Relaxed structures from a DFT study of these cases:
- Si on Zn's site with added H near the interface of amorphous Al2O3 on amorphous InGaZn4O7
- Si on Zn's site near the interface of amorphous Al2O3 on amorphous InGaZn4O7

They can include metastable forms and reference structures, such as a clean host or a free molecule. Learned potentials proposed many of the starting structures, and made any amorphous part.

A periodic cell (Al52Ga11HIn11O155SiZn43, charge +2, net moment 1 μB), relaxed in r2SCAN:
274
Lattice="11 0 0 0 11 0 0 0 25.5228" pbc="T T T"
O 2.195 0.32 0.024
Al 3.632 1.357 0.031
Zn 3.589 4.383 0.037
Zn 0.554 1.317 0.156
O 5.537 3.898 0.164
O 8.569 7.753 0.188
Al 10.687 4.585 0.343
Zn 2.321 6.913 0.288
Zn 10.536 7.905 0.41
Zn 5.1 8.645 0.382
Ga 6.657 0.503 0.509
In 7.558 5.821 0.637
O 7.012 9.733 0.6
O 3.217 8.818 0.783
Zn 8.633 2.321 1.394
O 3.014 5.593 1.439
O 6.03 7.198 1.438
O 3.978 1.888 1.691
O 10.431 1.557 1.815
O 7.771 3.995 2.05
O 6.891 1.366 2.125
O 10.857 4.476 2.142
O 0.864 7.606 2.097
In 7.749 8.449 2.129
In 5.724 3.195 2.249
Zn 4.478 6.514 2.369
Zn 1.365 5.715 2.543
O 8.73 6.621 2.614
Zn 2.361 8.865 2.593
Zn 10.674 10.892 2.746
Ga 3.064 0.956 3.004
O 9.536 9.353 3.001
O 1.673 10.68 3
Zn 0.351 2.772 3.134
O 4.911 4.877 3.317
Zn 10.472 7.644 3.484
In 8.961 4.806 3.616
O 3.807 7.898 3.618
O 6.958 9.554 3.696
Zn 6.328 0.6 3.83
O 2.172 2.412 3.805
O 4.398 10.98 3.816
O 5.47 2.493 4.388
O 1.977 5.46 4.423
Zn 5.234 8.98 4.418
In 3.463 3.839 4.62
Ga 8.667 9.986 4.643
O 10.215 3.362 4.691
O 10.305 0.152 4.791
Zn 5.773 5.769 4.817
O 1.003 8.416 4.831
Zn 1.129 10.387 4.986
O 9.977 6.341 5.079
Zn 2.658 7.273 5.08
O 7.592 5.002 5.266
O 7.673 0.418 5.364
O 6.401 7.37 5.622
Zn 4.281 0.554 5.678
In 0.412 4.811 5.698
Zn 9.439 1.559 5.884
Ga 8.179 6.835 5.924
O 8.936 8.664 5.938
In 6.463 3.246 6.134
O 4.66 4.677 6.075
O 2.421 0.196 6.189
O 4.981 9.736 6.208
In 10.848 8.004 6.532
O 1.823 3.548 6.647
O 3.332 7.627 6.863
Zn 6.601 10.754 6.855
Zn 1.5 1.627 7.001
O 5.416 1.438 7.051
O 8.22 2.481 7.11
Zn 5.379 8.09 7.222
Zn 2.914 9.559 7.34
O 0.598 6.165 7.391
O 10.7 1.379 7.599
O 8.677 6.775 7.79
O 0.933 9.223 7.762
Zn 4.668 5.114 7.953
O 6.219 3.987 8.187
Zn 2.296 6.824 8.252
O 6.687 9.562 8.386
Zn 9.688 2.773 8.521
Ga 2.003 3.817 8.493
Zn 4.218 1.16 8.56
O 5.662 6.738 8.638
Zn 0.095 10.735 8.586
Zn 6.925 2.242 8.686
Zn 10.24 5.58 8.693
Zn 7.282 5.516 8.801
O 2.56 2.095 8.873
O 3.865 10.268 8.924
O 3.118 5.116 9.123
In 8.261 8.484 9.062
O 0.397 3.974 9.371
O 8.797 4.411 9.374
O 9.553 10.012 9.68
O 5.67 1.348 9.937
O 8.494 1.946 9.997
O 2.589 7.62 9.978
Zn 5.661 10.212 10.054
O 1.182 10.981 10.232
O 10.595 6.848 10.283
Zn 4.941 7.26 10.292
O 7.947 6.94 10.517
In 2.836 9.652 10.678
Ga 8.569 0.281 10.751
In 2.14 1.71 10.967
Ga 8.328 3.536 11.059
Ga 1.251 7.201 11.14
O 7.218 10.202 11.237
O 6.552 3.912 11.325
Zn 0.439 4.352 11.313
Zn 3.475 5.031 11.292
Si 9.303 6.529 11.289
O 4.739 8.87 11.294
Ga 5.391 2.447 11.378
Zn 10.849 10.094 11.398
O 3.686 3.146 11.483
O 3.452 0.319 11.833
O 9.535 4.955 11.779
O 4.908 6.153 11.942
O 1.117 8.798 11.991
O 9.76 0.458 12.126
O 0.694 2.659 12.136
O 1.7 5.688 12.088
O 8.436 2.665 12.826
Zn 6.473 5.342 12.765
H 9.142 7.947 12.877
Zn 4.744 7.846 13.027
O 9.343 8.898 13.018
Zn 7.517 9.675 13.036
O 5.644 1.608 13.1
Ga 10.162 2.006 13.124
Al 4.112 0.54 13.426
O 7.975 6.27 13.65
Zn 0.127 8.647 13.755
Zn 9.628 5.367 13.883
O 2.965 7.558 13.855
Ga 7.097 2.44 14.106
Zn 4.315 3.271 14.111
Al 1.996 6.07 14.088
O 6.324 8.365 14.129
Zn 1.569 2.694 14.159
O 2.721 4.426 14.23
O 0.204 6.724 14.214
O 3.194 1.682 14.289
O 10.489 3.766 14.35
O 6.171 4.09 14.314
O 4.231 9.999 14.346
O 0.177 1.266 14.405
O 7.144 10.717 14.623
O 1.299 9.711 14.839
Al 7.547 7.352 15.025
Al 2.88 8.935 14.963
Al 5.761 9.812 15.321
Al 0.355 0.035 15.573
O 7.83 1.93 15.73
O 9.059 7.794 15.884
O 9.703 10.417 15.928
Al 8.135 0.216 15.97
O 4.31 5.704 16.002
O 1.766 6 15.968
Al 10.732 3.769 16.09
Al 5.879 4.797 16.068
Al 0.138 6.741 16.063
O 1.47 3.256 16.245
O 4.59 3.26 16.163
Al 2.935 4.447 16.162
O 6.758 6.405 16.244
O 5.301 0.168 16.591
O 10.078 5.413 16.553
O 3.202 8.41 16.596
O 6.437 8.936 16.713
O 7.391 4.175 16.97
Al 9.724 8.984 16.983
O 0.864 0.562 17.085
Al 4.825 1.804 17.132
O 0.342 8.23 17.052
O 9.839 2.869 17.242
Al 3.529 6.497 17.437
Al 1.599 2.015 17.549
Al 7.956 2.544 17.533
Al 8.546 5.377 17.552
O 7.745 0.087 17.717
Al 6.422 7.482 17.817
Al 1.931 8.667 17.842
O 3.269 1.555 17.946
O 3.052 4.739 17.935
Al 6.102 10.285 18.013
O 6.164 2.359 18.205
O 5.032 6.558 18.448
O 7.787 6.62 18.568
O 2.418 7.205 18.628
O 9.464 9.458 18.672
O 2.231 10.058 18.836
O 1.083 2.964 18.935
O 8.776 1.94 19.121
Al 10.195 3.095 19.116
O 9.181 4.602 19.093
O 5.964 8.84 19.078
O 5.1 0.169 19.345
Al 8.951 0.178 19.257
Al 3.336 0.366 19.264
Al 2.508 4.199 19.502
Al 5.751 3.11 19.733
O 3.946 3.116 20.108
O 6.464 4.705 20.063
O 1.13 5.312 20.076
Al 5.195 5.937 20.097
O 0.725 8.43 20.129
Al 9.995 8.527 20.067
Al 8.188 5.64 20.16
O 10.676 0.274 20.265
Al 2.013 6.976 20.338
Al 1.185 10.161 20.421
O 9.336 7.014 20.473
O 3.568 5.589 20.643
Al 5.03 8.657 20.577
O 7.756 10.815 20.558
O 2.446 0.442 20.797
Al 6.111 0.362 20.895
O 10.526 3.05 20.959
O 3.298 8.352 20.978
O 5.913 2.09 21.166
O 5.852 7.174 21.196
Al 0.566 4.382 21.432
Al 10.744 1.446 21.678
O 9.529 9.203 21.656
O 5.293 9.992 21.671
Al 4.26 2.642 21.853
O 8.377 5.56 22.031
O 2.182 3.777 22.056
O 1.825 6.654 22.147
Al 9.029 7.309 22.198
Al 8.406 10.492 22.234
O 0.96 10.072 22.361
O 9.236 1.135 22.529
Al 3.285 5.353 22.515
Al 2.354 0.326 22.586
Al 2.963 8.091 22.75
O 3.964 1.158 22.783
O 4.711 4.099 22.818
O 6.835 0.334 22.991
O 1.066 1.619 22.955
O 10.792 4.828 22.979
O 7.633 7.95 23.014
Al 5.971 7.238 23.086
O 4.204 6.853 23.17
Al 8.962 4.586 23.339
O 10.428 7.509 23.3
O 7.557 3.391 23.396
Al 10.617 9.329 23.378
Al 5.07 10.571 23.396
Al 7.898 1.672 23.546
O 3.259 9.858 23.504
Al 0.807 6.368 23.658
Al 1.644 3.273 23.778
O 8.964 9.96 23.909
Al 6.046 4.228 23.987
O 2.29 5.111 24.106
O 5.763 8.881 24.107
O 6.528 5.894 24.208
O 1.923 7.885 24.228
Al 7.708 8.894 24.564
O 3.024 2.742 24.757
Al 2.127 9.576 25.026
O 5.06 0.416 25.093
O 0.398 3.162 25.114
O 9.078 4.739 25.127
O 0.299 9.57 25.1
O 8.019 1.484 25.274
O 0.358 6.149 25.439

A periodic cell (Al52Ga11HIn11O155SiZn43, charge +2, net moment 1 μB), relaxed in r2SCAN:
274
Lattice="11 0 0 0 11 0 0 0 25.5228" pbc="T T T"
O 2.191 0.31 0.021
Al 3.627 1.349 0.029
Zn 3.575 4.354 0.05
Zn 0.554 1.315 0.165
O 5.518 3.867 0.167
Zn 2.357 6.876 0.234
O 8.573 7.762 0.203
Al 10.683 4.583 0.342
Zn 10.545 7.898 0.424
Zn 5.1 8.651 0.391
Ga 6.655 0.505 0.509
In 7.565 5.837 0.646
O 7.012 9.735 0.604
O 3.21 8.801 0.771
Zn 8.63 2.326 1.389
O 3.015 5.592 1.437
O 6.033 7.21 1.451
O 3.966 1.895 1.686
O 10.431 1.567 1.826
O 7.77 4.004 2.045
O 6.891 1.375 2.121
O 10.854 4.482 2.142
O 0.846 7.614 2.106
In 7.75 8.467 2.146
In 5.722 3.204 2.255
Zn 4.474 6.526 2.371
Zn 1.363 5.731 2.534
O 8.723 6.631 2.627
Zn 2.347 8.873 2.573
Zn 10.664 10.908 2.767
Ga 3.06 0.969 3.004
O 9.531 9.366 3.038
O 1.67 10.692 3
Zn 0.357 2.785 3.145
O 4.908 4.893 3.323
Zn 10.469 7.658 3.493
In 8.965 4.809 3.61
O 3.804 7.923 3.604
O 6.964 9.581 3.715
O 4.404 0.002 3.813
Zn 6.34 0.631 3.84
O 2.179 2.427 3.818
O 5.498 2.517 4.383
O 1.974 5.479 4.422
Zn 5.219 9.021 4.4
In 3.467 3.861 4.634
O 10.223 3.386 4.702
Ga 8.667 10.008 4.68
O 10.309 0.174 4.814
Zn 5.79 5.772 4.817
O 1.005 8.439 4.837
Zn 1.131 10.408 4.988
O 9.978 6.377 5.085
Zn 2.659 7.294 5.064
O 7.606 5 5.264
O 7.684 0.46 5.379
O 6.426 7.376 5.614
Zn 4.276 0.579 5.671
In 0.411 4.84 5.71
Zn 9.454 1.587 5.918
Ga 8.197 6.831 5.918
O 8.933 8.704 6.008
O 4.678 4.686 6.087
O 2.422 0.216 6.188
In 6.481 3.256 6.159
O 4.997 9.761 6.202
In 10.867 8.028 6.541
O 1.828 3.581 6.654
O 3.338 7.665 6.841
Zn 6.587 10.818 6.862
O 5.393 1.486 7.021
Zn 1.522 1.658 7.002
O 8.246 2.509 7.162
Zn 5.385 8.108 7.191
Zn 2.921 9.589 7.343
O 0.607 6.19 7.402
O 10.723 1.429 7.61
O 8.705 6.764 7.773
O 0.932 9.26 7.78
Zn 4.71 5.141 7.963
O 6.274 4.047 8.207
Zn 2.324 6.831 8.223
O 6.701 9.637 8.393
Ga 1.999 3.85 8.501
Zn 4.239 1.232 8.56
Zn 9.742 2.816 8.584
O 5.686 6.787 8.628
Zn 0.099 10.786 8.592
Zn 7.017 2.331 8.755
Zn 10.27 5.656 8.777
O 2.562 2.131 8.88
Zn 7.318 5.585 8.858
In 8.311 8.541 8.909
O 3.885 10.327 8.908
O 3.141 5.135 9.11
O 0.408 4.028 9.402
O 8.829 4.464 9.445
O 9.524 10.074 9.677
O 5.705 1.425 9.902
O 2.694 7.649 9.931
Zn 5.675 10.265 10.036
O 8.583 2.013 10.089
O 1.167 0.028 10.245
O 10.677 6.973 10.27
Zn 4.897 7.317 10.255
O 8.042 7.086 10.451
In 2.859 9.716 10.658
Ga 8.589 0.327 10.808
In 2.133 1.761 10.974
Ga 8.38 3.675 11.114
Ga 1.353 7.233 11.097
Zn 3.477 5.041 11.258
O 4.757 8.917 11.302
Zn 10.858 10.016 11.346
O 7.125 10.441 11.331
Ga 5.415 2.472 11.377
O 6.579 3.943 11.358
Zn 0.362 4.451 11.372
Si 9.387 6.9 11.352
O 3.707 3.171 11.489
O 3.507 0.388 11.772
O 9.561 5.296 11.854
O 4.903 6.169 11.895
H 7.12 8.086 11.933
O 1.255 8.837 11.949
O 0.613 2.69 12.069
O 1.726 5.717 12.077
O 9.746 0.301 12.235
O 9.591 8.134 12.378
O 8.506 2.738 12.824
Zn 6.452 5.384 12.776
Zn 7.233 9.477 12.943
Zn 4.666 7.814 12.998
O 5.665 1.633 13.101
Ga 10.173 1.938 13.077
Al 4.116 0.572 13.392
Zn 0.071 8.494 13.616
O 7.899 6.216 13.747
Zn 9.596 5.397 13.925
O 2.94 7.555 13.865
Ga 7.117 2.488 14.075
Zn 4.309 3.273 14.082
Al 2.011 6.064 14.123
O 3.153 1.71 14.209
Zn 1.531 2.749 14.17
O 6.174 8.262 14.213
O 6.15 4.09 14.317
O 2.727 4.435 14.25
O 0.244 6.668 14.296
O 4.18 10.031 14.309
O 0.178 1.306 14.404
O 10.543 3.824 14.361
O 7.127 10.544 14.58
O 1.173 9.655 14.71
Al 2.801 8.98 14.906
Al 7.49 7.32 15.068
Al 5.674 9.768 15.342
Al 0.329 0.009 15.504
O 7.797 1.864 15.674
O 8.986 7.867 15.841
Al 8.084 0.148 15.911
O 9.688 10.431 15.907
O 4.344 5.68 16.036
O 1.849 6.004 16.045
Al 10.728 3.777 16.099
Al 5.894 4.761 16.076
Al 0.216 6.702 16.127
O 4.57 3.227 16.152
Al 2.969 4.4 16.183
O 1.472 3.253 16.262
O 6.81 6.352 16.339
O 3.157 8.526 16.544
O 5.293 0.153 16.574
O 10.078 5.43 16.595
O 6.346 8.894 16.739
O 7.404 4.109 16.942
O 0.937 0.493 16.997
O 0.329 8.227 17.048
Al 9.717 8.989 16.954
Al 4.814 1.779 17.13
O 9.84 2.829 17.216
Al 1.585 1.971 17.527
Al 7.961 2.481 17.502
Al 8.491 5.376 17.54
Al 3.506 6.44 17.457
O 7.728 0.053 17.681
Al 1.932 8.699 17.816
Al 6.407 7.47 17.869
O 3.262 1.542 17.95
O 3.075 4.694 17.963
Al 6.085 10.261 18.012
O 6.157 2.33 18.196
O 5.002 6.569 18.484
O 7.77 6.602 18.62
O 2.406 7.22 18.602
O 9.461 9.435 18.66
O 1.068 2.914 18.924
O 2.212 10.059 18.858
O 8.775 1.901 19.095
Al 10.18 3.072 19.101
O 9.153 4.568 19.075
O 5.994 8.836 19.117
Al 8.944 0.144 19.245
O 5.086 0.151 19.339
Al 3.323 0.363 19.277
Al 2.5 4.153 19.519
Al 5.746 3.082 19.725
O 3.939 3.077 20.124
O 6.448 4.676 20.062
O 1.125 5.292 20.053
Al 5.187 5.913 20.117
O 0.72 8.415 20.14
Al 9.992 8.494 20.056
Al 8.192 5.61 20.166
O 10.668 0.258 20.264
Al 2.004 6.965 20.321
Al 1.174 10.146 20.432
O 9.373 6.966 20.482
O 3.557 5.564 20.648
Al 5.029 8.633 20.59
O 7.75 10.803 20.55
O 2.437 0.433 20.812
Al 6.104 0.337 20.884
O 10.511 3.045 20.948
O 3.295 8.331 20.973
O 5.921 2.065 21.162
O 5.843 7.15 21.215
Al 0.543 4.387 21.422
O 9.504 9.177 21.64
Al 10.736 1.441 21.669
O 5.285 9.978 21.675
Al 4.283 2.616 21.863
O 8.349 5.549 22.035
O 2.151 3.781 22.052
O 1.81 6.638 22.137
Al 9.02 7.3 22.195
Al 8.403 10.482 22.225
O 0.947 10.06 22.368
O 9.228 1.127 22.519
Al 3.268 5.337 22.513
Al 2.345 0.318 22.595
Al 2.951 8.077 22.741
O 3.964 1.143 22.794
O 4.703 4.082 22.823
O 6.832 0.318 22.995
O 1.055 1.611 22.952
O 10.771 4.827 22.974
O 7.628 7.927 23.031
Al 5.961 7.223 23.102
O 4.189 6.84 23.178
Al 8.945 4.581 23.344
O 10.414 7.502 23.302
O 7.546 3.38 23.406
Al 10.612 9.316 23.386
Al 5.067 10.558 23.399
Al 7.894 1.659 23.544
O 3.252 9.846 23.502
Al 0.789 6.361 23.65
Al 1.628 3.263 23.77
O 8.961 9.951 23.899
Al 6.035 4.215 24.001
O 2.281 5.104 24.109
O 5.759 8.872 24.113
O 6.512 5.881 24.231
O 1.907 7.879 24.214
Al 7.707 8.889 24.568
O 3.005 2.728 24.751
Al 2.119 9.564 25.021
O 5.056 0.406 25.099
O 0.385 3.157 25.111
O 9.072 4.743 25.13
O 0.293 9.562 25.105
O 8.025 1.474 25.273
O 0.36 6.145 25.439

A periodic cell (Al52Ga11HIn11O155SiZn43, charge +2, net moment 1 μB), relaxed in r2SCAN:
274
Lattice="11 0 0 0 11 0 0 0 25.5228" pbc="T T T"
O 2.188 0.301 0.015
Al 3.624 1.341 0.025
Zn 3.57 4.342 0.048
Zn 0.551 1.304 0.161
O 5.511 3.85 0.168
Zn 2.357 6.865 0.231
O 8.573 7.755 0.207
Al 10.68 4.572 0.341
Zn 10.544 7.887 0.424
Zn 5.098 8.643 0.396
Ga 6.652 0.496 0.511
O 7.011 9.726 0.608
In 7.566 5.83 0.651
O 3.208 8.791 0.772
Zn 8.628 2.313 1.39
O 3.013 5.581 1.435
O 6.03 7.202 1.454
O 3.96 1.885 1.684
O 10.429 1.552 1.825
O 7.766 3.99 2.042
O 6.889 1.362 2.123
O 10.852 4.468 2.141
O 0.844 7.6 2.105
In 7.747 8.456 2.15
In 5.718 3.19 2.254
Zn 4.472 6.512 2.369
Zn 1.362 5.717 2.53
O 8.716 6.614 2.625
Zn 2.342 8.86 2.571
Zn 10.656 10.893 2.769
Ga 3.057 0.954 3
O 9.527 9.349 3.048
O 1.665 10.679 2.997
Zn 0.357 2.769 3.142
O 4.902 4.878 3.321
Zn 10.467 7.641 3.49
In 8.964 4.79 3.604
O 3.8 7.91 3.601
O 6.962 9.567 3.721
Zn 6.339 0.618 3.842
O 2.176 2.411 3.818
O 4.401 10.987 3.807
O 5.495 2.502 4.381
O 1.973 5.462 4.418
Zn 5.213 9.01 4.394
In 3.466 3.843 4.636
O 10.222 3.369 4.699
Ga 8.664 9.991 4.691
O 10.304 0.157 4.817
Zn 5.789 5.753 4.812
O 1.002 8.423 4.833
Zn 1.127 10.392 4.985
O 9.975 6.362 5.078
Zn 2.656 7.277 5.058
O 7.605 4.975 5.256
O 7.681 0.446 5.383
O 6.429 7.356 5.608
Zn 4.269 0.562 5.666
In 0.411 4.821 5.704
Zn 9.451 1.573 5.919
Ga 8.196 6.8 5.91
O 8.927 8.688 6.029
O 4.68 4.67 6.086
O 2.418 0.196 6.184
In 6.478 3.238 6.162
O 4.993 9.743 6.198
In 10.869 8.008 6.538
O 1.83 3.566 6.649
O 3.337 7.647 6.834
Zn 6.577 10.809 6.863
O 5.383 1.472 7.012
Zn 1.525 1.643 6.997
O 8.246 2.494 7.167
Zn 5.377 8.085 7.179
Zn 2.921 9.572 7.339
O 0.608 6.169 7.393
O 10.723 1.413 7.604
O 8.705 6.719 7.759
O 0.933 9.238 7.778
Zn 4.713 5.128 7.962
O 6.275 4.034 8.21
Zn 2.325 6.809 8.216
O 6.695 9.634 8.395
Ga 2.003 3.832 8.5
Zn 4.242 1.223 8.56
Zn 9.752 2.792 8.593
O 5.692 6.777 8.623
Zn 0.102 10.77 8.577
Zn 7.031 2.326 8.764
Zn 10.273 5.622 8.768
O 2.555 2.107 8.87
Zn 7.322 5.562 8.867
In 8.297 8.506 8.856
O 3.881 10.315 8.903
O 3.143 5.119 9.103
O 0.413 4.007 9.405
O 8.832 4.434 9.453
O 9.506 10.039 9.642
O 5.71 1.425 9.895
O 2.702 7.627 9.92
Zn 5.661 10.25 10.031
O 8.6 1.987 10.104
O 1.151 0.004 10.241
O 10.689 6.944 10.247
Zn 4.897 7.301 10.251
O 8.049 7.071 10.426
In 2.854 9.698 10.65
Ga 8.574 0.281 10.776
In 2.128 1.74 10.963
Ga 8.393 3.655 11.13
Ga 1.361 7.203 11.086
Zn 3.476 5.03 11.271
Si 9.395 6.884 11.324
O 4.753 8.899 11.299
Zn 10.832 9.922 11.28
O 7.088 10.464 11.341
Ga 5.412 2.467 11.372
O 6.593 3.926 11.375
Zn 0.353 4.43 11.385
O 3.701 3.159 11.457
O 3.522 0.38 11.742
O 9.555 5.288 11.853
O 4.907 6.157 11.896
H 7.162 8.117 11.95
O 1.266 8.811 11.93
O 0.578 2.647 12.041
O 1.72 5.696 12.079
O 9.728 0.202 12.211
O 9.619 8.121 12.338
O 8.536 2.719 12.846
Zn 6.461 5.382 12.781
Ga 10.163 1.821 13.002
Zn 4.653 7.802 12.996
Zn 7.187 9.498 12.951
O 5.648 1.648 13.111
Al 4.092 0.589 13.374
Zn 0.072 8.514 13.601
O 7.9 6.233 13.751
Zn 9.607 5.438 13.929
O 2.931 7.57 13.869
O 3.09 1.733 14.138
Ga 7.122 2.485 14.083
Zn 4.301 3.264 14.083
Al 2.009 6.074 14.143
Zn 1.476 2.802 14.154
O 6.152 8.268 14.212
O 6.158 4.089 14.322
O 2.744 4.453 14.255
O 0.257 6.716 14.317
O 4.169 10.058 14.291
O 0.097 1.363 14.436
O 10.649 3.947 14.381
O 7.105 10.549 14.591
O 1.157 9.709 14.664
Al 2.78 9.021 14.88
Al 7.474 7.335 15.072
Al 5.641 9.773 15.349
Al 0.309 0.037 15.497
O 7.784 1.861 15.693
O 8.959 7.895 15.848
Al 8.065 0.141 15.925
O 9.679 10.447 15.917
O 4.565 3.209 16.141
Al 10.756 3.821 16.114
Al 5.903 4.766 16.074
O 4.346 5.669 16.061
O 1.857 6.002 16.063
Al 0.235 6.719 16.141
Al 2.976 4.386 16.184
O 1.487 3.252 16.273
O 6.797 6.361 16.338
O 3.146 8.61 16.517
O 5.285 0.156 16.581
O 10.091 5.466 16.634
O 6.306 8.885 16.74
O 7.411 4.125 16.942
O 0.946 0.496 16.986
O 0.335 8.253 17.039
Al 9.715 9 16.956
Al 4.818 1.779 17.142
O 9.846 2.865 17.209
Al 1.591 1.969 17.53
Al 7.973 2.503 17.494
Al 3.51 6.392 17.495
Al 8.505 5.381 17.557
O 7.716 0.017 17.692
Al 1.945 8.722 17.796
Al 6.399 7.463 17.87
O 3.265 1.542 17.962
O 3.077 4.668 17.979
Al 6.07 10.247 18.015
O 6.165 2.337 18.198
O 5.004 6.555 18.503
O 7.763 6.598 18.628
O 2.412 7.235 18.589
O 9.468 9.429 18.667
O 1.069 2.903 18.934
O 2.204 10.062 18.868
O 8.788 1.886 19.068
Al 10.184 3.069 19.099
O 9.146 4.559 19.09
O 5.991 8.827 19.124
Al 8.938 0.131 19.241
O 5.084 0.147 19.344
Al 3.32 0.362 19.287
Al 2.5 4.137 19.54
Al 5.751 3.073 19.732
O 1.124 5.292 20.047
O 3.945 3.063 20.137
O 6.45 4.667 20.077
Al 5.19 5.902 20.134
Al 9.993 8.485 20.061
Al 8.186 5.605 20.176
O 0.72 8.408 20.152
O 10.666 0.252 20.272
Al 1.999 6.969 20.315
Al 1.17 10.143 20.438
O 9.374 6.956 20.489
O 3.556 5.553 20.65
Al 5.029 8.622 20.595
O 7.752 10.799 20.555
O 2.437 0.428 20.822
Al 6.105 0.325 20.885
O 10.504 3.044 20.949
O 3.296 8.321 20.974
O 5.931 2.054 21.168
O 5.845 7.141 21.226
Al 0.531 4.392 21.418
O 9.502 9.168 21.645
Al 10.733 1.44 21.669
O 5.286 9.968 21.678
Al 4.296 2.601 21.871
O 2.138 3.781 22.045
O 8.342 5.546 22.043
O 1.806 6.631 22.135
Al 9.017 7.296 22.201
Al 8.406 10.478 22.229
O 0.947 10.052 22.377
O 9.227 1.124 22.524
Al 3.262 5.329 22.512
Al 2.344 0.31 22.602
Al 2.948 8.068 22.741
O 3.967 1.132 22.802
O 4.7 4.073 22.827
O 6.833 0.307 23
O 1.053 1.605 22.952
O 10.763 4.825 22.974
O 7.626 7.918 23.04
Al 5.958 7.215 23.111
O 4.185 6.83 23.181
Al 8.94 4.575 23.346
O 10.411 7.496 23.308
O 7.542 3.373 23.409
Al 10.611 9.309 23.391
Al 5.067 10.547 23.402
Al 7.891 1.653 23.546
O 3.252 9.835 23.503
Al 0.786 6.354 23.65
Al 1.622 3.256 23.764
O 8.962 9.945 23.904
Al 6.031 4.207 24.006
O 2.276 5.094 24.107
O 5.756 8.864 24.119
O 6.506 5.873 24.24
O 1.904 7.87 24.214
Al 7.708 8.883 24.572
O 2.998 2.719 24.747
Al 2.118 9.555 25.021
O 5.053 0.395 25.103
O 0.38 3.147 25.108
O 9.069 4.735 25.132
O 0.292 9.553 25.111
O 8.022 1.466 25.275
O 0.359 6.134 25.44
